Relaxed structures from a DFT study of these cases:
- Ag (Fm-3m)
- pseudomorphic Ag on Au(110)

They can include metastable forms and reference structures, such as a clean host or a free molecule. Learned potentials proposed many of the starting structures, and made any amorphous part.

A clean slab (Au11), relaxed in r2SCAN+rVV10 with the first 3 atoms held:
11
Lattice="2.8996 0 0 0 4.1007 0 0 0 36.5" pbc="T T F"
Au 0 0 2
Au 1.45 2.05 3.45
Au 0 0 4.9
Au 1.45 2.05 6.346
Au 0 0 7.796
Au 1.45 2.05 9.246
Au 0 0 10.689
Au 1.45 2.05 12.156
Au 0 0 13.562
Au 1.45 2.05 15.12
Au 0 0 16.392

Whole layers (AgAu11), relaxed in r2SCAN+rVV10 with the first 3 atoms held:
12
Lattice="2.8996 0 0 0 4.1007 0 0 0 36.5" pbc="T T F"
Au 0 0 2
Au 1.45 2.05 3.45
Au 0 0 4.9
Au 1.45 2.05 6.351
Au 0 0 7.813
Au 1.45 2.05 9.255
Au 0 0 10.721
Au 1.45 2.05 12.162
Au 0 0 13.636
Au 1.45 2.05 15.062
Au 0 0 16.619
Ag 1.45 2.05 17.888

A clean slab (Au11), relaxed in PBEsol with the first 3 atoms held:
11
Lattice="2.8872 0 0 0 4.0832 0 0 0 36.3441" pbc="T T F"
Au 0 0 1.992
Au 1.444 2.042 3.435
Au 0 0 4.879
Au 1.444 2.042 6.316
Au 0 0 7.759
Au 1.444 2.042 9.201
Au 0 0 10.638
Au 1.444 2.042 12.097
Au 0 0 13.497
Au 1.444 2.042 15.044
Au 0 0 16.305

Whole layers (AgAu11), relaxed in PBEsol with the first 3 atoms held:
12
Lattice="2.8872 0 0 0 4.0832 0 0 0 36.3441" pbc="T T F"
Au 0 0 1.992
Au 1.444 2.042 3.435
Au 0 0 4.879
Au 1.444 2.042 6.32
Au 0 0 7.775
Au 1.444 2.042 9.21
Au 0 0 10.668
Au 1.444 2.042 12.102
Au 0 0 13.567
Au 1.444 2.042 14.985
Au 0 0 16.524
Ag 1.444 2.042 17.786

A clean slab (Au11), relaxed in rev-vdW-DF2 with the first 3 atoms held:
11
Lattice="2.9225 0 0 0 4.133 0 0 0 36.7876" pbc="T T F"
Au 0 0 2.016
Au 1.461 2.067 3.477
Au 0 0 4.938
Au 1.461 2.067 6.395
Au 0 0 7.855
Au 1.461 2.067 9.316
Au 0 0 10.77
Au 1.461 2.067 12.246
Au 0 0 13.666
Au 1.461 2.067 15.226
Au 0 0 16.519

Whole layers (AgAu11), relaxed in rev-vdW-DF2 with the first 3 atoms held:
12
Lattice="2.9225 0 0 0 4.133 0 0 0 36.7876" pbc="T T F"
Au 0 0 2.016
Au 1.461 2.067 3.477
Au 0 0 4.938
Au 1.461 2.067 6.399
Au 0 0 7.871
Au 1.461 2.067 9.324
Au 0 0 10.799
Au 1.461 2.067 12.251
Au 0 0 13.734
Au 1.461 2.067 15.172
Au 0 0 16.732
Ag 1.461 2.067 18.021

A clean slab (Au11), relaxed in RPBE with the first 3 atoms held:
11
Lattice="2.9686 0 0 0 4.1982 0 0 0 37.368" pbc="T T F"
Au 0 0 2.048
Au 1.484 2.099 3.532
Au 0 0 5.016
Au 1.484 2.099 6.498
Au 0 0 7.981
Au 1.484 2.099 9.466
Au 0 0 10.945
Au 1.484 2.099 12.446
Au 0 0 13.885
Au 1.484 2.099 15.488
Au 0 0 16.779

Whole layers (AgAu11), relaxed in RPBE with the first 3 atoms held:
12
Lattice="2.9686 0 0 0 4.1982 0 0 0 37.368" pbc="T T F"
Au 0 0 2.048
Au 1.484 2.099 3.532
Au 0 0 5.016
Au 1.484 2.099 6.502
Au 0 0 7.997
Au 1.484 2.099 9.475
Au 0 0 10.973
Au 1.484 2.099 12.45
Au 0 0 13.956
Au 1.484 2.099 15.419
Au 0 0 17.015
Ag 1.484 2.099 18.328

Whole layers (Ag2Au11), relaxed in PBEsol with the first 3 atoms held:
13
Lattice="2.8872 0 0 0 4.0832 0 0 0 36.3441" pbc="T T F"
Au 0 0 1.992
Au 1.444 2.042 3.435
Au 0 0 4.879
Au 1.444 2.042 6.321
Au 0 0 7.765
Au 1.444 2.042 9.207
Au 0 0 10.652
Au 1.444 2.042 12.096
Au 0 0 13.538
Au 1.444 2.042 14.994
Au 0 0 16.423
Ag 1.444 2.042 17.906
Ag 0 0 19.206

Whole layers (Ag2Au11), relaxed in rev-vdW-DF2 with the first 3 atoms held:
13
Lattice="2.9225 0 0 0 4.133 0 0 0 36.7876" pbc="T T F"
Au 0 0 2.016
Au 1.461 2.067 3.477
Au 0 0 4.938
Au 1.461 2.067 6.399
Au 0 0 7.859
Au 1.461 2.067 9.319
Au 0 0 10.78
Au 1.461 2.067 12.24
Au 0 0 13.699
Au 1.461 2.067 15.171
Au 0 0 16.623
Ag 1.461 2.067 18.122
Ag 0 0 19.453

Whole layers (Ag2Au11), relaxed in RPBE with the first 3 atoms held:
13
Lattice="2.9686 0 0 0 4.1982 0 0 0 37.368" pbc="T T F"
Au 0 0 2.048
Au 1.484 2.099 3.532
Au 0 0 5.016
Au 1.484 2.099 6.502
Au 0 0 7.984
Au 1.484 2.099 9.468
Au 0 0 10.952
Au 1.484 2.1 12.435
Au 0 0.001 13.918
Au 1.484 2.1 15.414
Au 0 0.001 16.893
Ag 1.484 2.1 18.422
Ag 0 0.001 19.801

Whole layers (Ag2Au11), relaxed in r2SCAN+rVV10 with the first 3 atoms held:
13
Lattice="2.8996 0 0 0 4.1007 0 0 0 36.5" pbc="T T F"
Au 0 0 2
Au 1.45 2.05 3.45
Au 0 0 4.9
Au 1.45 2.05 6.35
Au 0 0 7.797
Au 1.45 2.05 9.247
Au 0 0 10.694
Au 1.45 2.05 12.142
Au 0 0 13.597
Au 1.45 2.05 15.033
Au 0 0 16.555
Ag 1.45 2.05 17.859
Ag 1.45 0 19.56

Whole layers (Ag2Au11), relaxed in r2SCAN+rVV10 with the first 3 atoms held:
13
Lattice="2.8996 0 0 0 4.1007 0 0 0 36.5" pbc="T T F"
Au 0 0 2
Au 1.45 2.05 3.45
Au 0 0 4.9
Au 1.45 2.05 6.349
Au 0 0 7.8
Au 1.45 2.05 9.247
Au 0 0 10.697
Au 1.45 2.05 12.15
Au 0 0 13.584
Au 1.45 2.05 15.089
Au 0 0 16.45
Ag 0 2.05 18.213
Ag 1.45 0 19.3

Whole layers (Ag2Au11), relaxed in r2SCAN+rVV10 with the first 3 atoms held:
13
Lattice="2.8996 0 0 0 4.1007 0 0 0 36.5" pbc="T T F"
Au 0 0 2
Au 1.45 2.05 3.45
Au 0 0 4.9
Au 1.45 2.05 6.347
Au 0 0 7.797
Au 1.45 2.05 9.246
Au 0 0 10.692
Au 1.45 2.05 12.153
Au 0 0 13.574
Au 1.45 2.05 15.102
Au 0 0 16.439
Ag 0 2.05 18.169
Ag 0 0 19.849

Whole layers (Ag2Au11), relaxed in r2SCAN+rVV10 with the first 3 atoms held:
13
Lattice="2.8996 0 0 0 4.1007 0 0 0 36.5" pbc="T T F"
Au 0 0 2
Au 1.45 2.05 3.45
Au 0 0 4.9
Au 1.45 2.05 6.35
Au 0.001 0 7.799
Au 1.452 2.05 9.247
Au 0.002 0 10.697
Au 1.453 2.05 12.146
Au 0.003 0 13.594
Au 1.453 2.05 15.057
Au 0.003 0 16.497
Ag 1.453 2.05 17.99
Ag 0.003 0 19.305

Whole layers (Ag3Au11), relaxed in PBEsol with the first 3 atoms held:
14
Lattice="2.8872 0 0 0 4.0832 0 0 0 36.3441" pbc="T T F"
Au 0 0 1.991
Au 1.444 2.042 3.435
Au 0 0 4.879
Au 1.444 2.042 6.319
Au 0.002 0 7.775
Au 1.446 2.042 9.212
Au 0.003 0 10.667
Au 1.448 2.042 12.105
Au 0.004 0 13.561
Au 1.449 2.041 15
Au 0.005 0 16.472
Ag 1.449 2.041 17.868
Ag 0.006 0 19.358
Ag 1.449 2.041 20.647

Whole layers (Ag3Au11), relaxed in rev-vdW-DF2 with the first 3 atoms held:
14
Lattice="2.9225 0 0 0 4.133 0 0 0 36.7876" pbc="T T F"
Au 0 0 2.016
Au 1.461 2.067 3.477
Au 0 0 4.938
Au 1.462 2.067 6.398
Au 0.002 0 7.872
Au 1.464 2.067 9.327
Au 0.004 0 10.8
Au 1.466 2.067 12.256
Au 0.005 0 13.731
Au 1.467 2.067 15.188
Au 0.006 0 16.682
Ag 1.468 2.067 18.095
Ag 0.007 0 19.603
Ag 1.468 2.067 20.925

Whole layers (Ag3Au11), relaxed in RPBE with the first 3 atoms held:
14
Lattice="2.9686 0 0 0 4.1982 0 0 0 37.368" pbc="T T F"
Au 0 0 2.048
Au 1.484 2.099 3.532
Au 0 0 5.016
Au 1.484 2.099 6.5
Au 0 0 7.997
Au 1.484 2.099 9.476
Au 2.968 0 10.972
Au 1.484 2.099 12.451
Au 2.968 0 13.95
Au 1.484 2.099 15.432
Au 2.968 0 16.952
Ag 1.483 2.099 18.401
Ag 2.968 0 19.952
Ag 1.484 2.099 21.323

Whole layers (Ag3Au11), relaxed in r2SCAN+rVV10 with the first 3 atoms held:
14
Lattice="2.8996 0 0 0 4.1007 0 0 0 36.5" pbc="T T F"
Au 0 0 2
Au 1.45 2.05 3.45
Au 0 0 4.9
Au 1.45 2.05 6.347
Au 0 4.1 7.811
Au 1.45 2.049 9.251
Au 0 4.099 10.715
Au 1.45 2.048 12.157
Au 0 4.098 13.621
Au 1.45 2.048 15.073
Au 0 4.098 16.53
Ag 1.45 2.047 18.011
Ag 0 4.098 19.33
Ag 0 2.047 21.029

Whole layers (Ag3Au11), relaxed in r2SCAN+rVV10 with the first 3 atoms held:
14
Lattice="2.8996 0 0 0 4.1007 0 0 0 36.5" pbc="T T F"
Au 0 0 2
Au 1.45 2.05 3.45
Au 0 0 4.9
Au 1.45 2.05 6.349
Au 0 0 7.811
Au 1.45 2.05 9.256
Au 0 0 10.716
Au 1.45 2.05 12.161
Au 0 0 13.628
Au 1.45 2.05 15.061
Au 0 0 16.592
Ag 1.45 2.05 17.904
Ag 1.45 0 19.648
Ag 0 2.05 20.739

Whole layers (Ag3Au11), relaxed in r2SCAN+rVV10 with the first 3 atoms held:
14
Lattice="2.8996 0 0 0 4.1007 0 0 0 36.5" pbc="T T F"
Au 0 0 2
Au 1.45 2.05 3.45
Au 0 0 4.9
Au 1.45 2.05 6.349
Au 0 0 7.81
Au 1.45 2.051 9.252
Au 0 0.001 10.715
Au 1.45 2.051 12.154
Au 0 0.001 13.629
Au 1.45 2.051 15.048
Au 0 0.001 16.602
Ag 1.45 2.051 17.881
Ag 1.45 0.001 19.587
Ag 1.45 2.051 21.276

Whole layers (Ag3Au11), relaxed in r2SCAN+rVV10 with the first 3 atoms held:
14
Lattice="2.8996 0 0 0 4.1007 0 0 0 36.5" pbc="T T F"
Au 0 0 2
Au 1.45 2.05 3.45
Au 0 0 4.9
Au 1.45 2.05 6.348
Au 0 0 7.812
Au 1.45 2.051 9.253
Au 0 0.001 10.716
Au 1.45 2.051 12.165
Au 0 0.001 13.609
Au 1.45 2.051 15.112
Au 0 0.001 16.476
Ag 0 2.051 18.202
Ag 1.45 0.001 19.571
Ag 0 2.051 20.949

Whole layers (Ag3Au11), relaxed in r2SCAN+rVV10 with the first 3 atoms held:
14
Lattice="2.8996 0 0 0 4.1007 0 0 0 36.5" pbc="T T F"
Au 0 0 2
Au 1.45 2.05 3.45
Au 0 0 4.9
Au 1.45 2.05 6.348
Au 0 0 7.813
Au 1.45 2.05 9.252
Au 0 0 10.719
Au 1.45 2.051 12.163
Au 0 0 13.615
Au 1.45 2.051 15.107
Au 0 0 16.485
Ag 0 2.051 18.238
Ag 1.45 0 19.3
Ag 1.45 2.051 21.022

Whole layers (Ag3Au11), relaxed in r2SCAN+rVV10 with the first 3 atoms held:
14
Lattice="2.8996 0 0 0 4.1007 0 0 0 36.5" pbc="T T F"
Au 0 0 2
Au 1.45 2.05 3.45
Au 0 0 4.9
Au 1.45 2.05 6.348
Au 0 0 7.811
Au 1.45 2.05 9.254
Au 0 0 10.714
Au 1.45 2.05 12.166
Au 0 0 13.605
Au 1.45 2.05 15.114
Au 0 0 16.473
Ag 0 2.051 18.196
Ag 0 0 19.91
Ag 1.45 2.051 20.975

Whole layers (Ag3Au11), relaxed in r2SCAN+rVV10 with the first 3 atoms held:
14
Lattice="2.8996 0 0 0 4.1007 0 0 0 36.5" pbc="T T F"
Au 0 0 2
Au 1.45 2.05 3.45
Au 0 0 4.9
Au 1.45 2.05 6.347
Au 0 0 7.81
Au 1.45 2.05 9.249
Au 0 0 10.711
Au 1.45 2.05 12.159
Au 0 0 13.602
Au 1.45 2.05 15.101
Au 0 0 16.469
Ag 0 2.05 18.173
Ag 0 0 19.845
Ag 0 2.05 21.531

Whole layers (Ag3Au11), relaxed in r2SCAN+rVV10 with the first 3 atoms held:
14
Lattice="2.8996 0 0 0 4.1007 0 0 0 36.5" pbc="T T F"
Au 0 0 2
Au 1.45 2.05 3.45
Au 0 0 4.9
Au 1.449 2.05 6.349
Au 2.897 0 7.812
Au 1.446 2.05 9.256
Au 2.894 0 10.719
Au 1.443 2.05 12.163
Au 2.891 4.1 13.628
Au 1.44 2.05 15.074
Au 2.888 4.1 16.561
Ag 1.437 2.05 17.962
Ag 2.886 4.1 19.463
Ag 1.435 2.05 20.768

Whole layers (AgAu11), relaxed in r2SCAN+rVV10 with the first 3 atoms held:
12
Lattice="2.8996 0 0 0 4.1007 0 0 0 36.5" pbc="T T F"
Au 0 0 2
Au 1.45 2.05 3.45
Au 0 0 4.9
Au 1.45 2.05 6.349
Au 0 0 7.812
Au 1.45 2.05 9.252
Au 0 0 10.721
Au 1.45 2.05 12.157
Au 0 0 13.642
Au 1.45 2.05 15.046
Ag 0 0 16.583
Au 1.45 2.05 17.879

Whole layers (AgAu11), relaxed in PBEsol with the first 3 atoms held:
12
Lattice="2.8872 0 0 0 4.0832 0 0 0 36.3441" pbc="T T F"
Au 0 0 1.992
Au 1.444 2.042 3.435
Au 0 0 4.879
Au 1.444 2.042 6.32
Au 0 0 7.776
Au 1.444 2.042 9.21
Au 0 0 10.673
Au 1.444 2.042 12.102
Au 0 0 13.579
Au 1.444 2.042 14.976
Ag 0 0 16.501
Au 1.444 2.042 17.779

Whole layers (AgAu11), relaxed in rev-vdW-DF2 with the first 3 atoms held:
12
Lattice="2.9225 0 0 0 4.133 0 0 0 36.7876" pbc="T T F"
Au 0 0 2.016
Au 1.461 2.067 3.477
Au 0 0 4.938
Au 1.461 2.067 6.398
Au 0 0 7.871
Au 1.461 2.067 9.322
Au 0 0 10.802
Au 1.461 2.067 12.249
Au 0 0 13.744
Au 1.461 2.067 15.161
Ag 0 0 16.701
Au 1.461 2.067 18.013

Whole layers (AgAu11), relaxed in RPBE with the first 3 atoms held:
12
Lattice="2.9686 0 0 0 4.1982 0 0 0 37.368" pbc="T T F"
Au 0 0 2.048
Au 1.484 2.099 3.532
Au 0 0 5.016
Au 1.484 2.099 6.501
Au 0 0 7.997
Au 1.484 2.099 9.473
Au 0 0 10.977
Au 1.484 2.099 12.447
Au 0 0 13.969
Au 1.484 2.099 15.408
Ag 0 0 16.989
Au 1.484 2.099 18.326
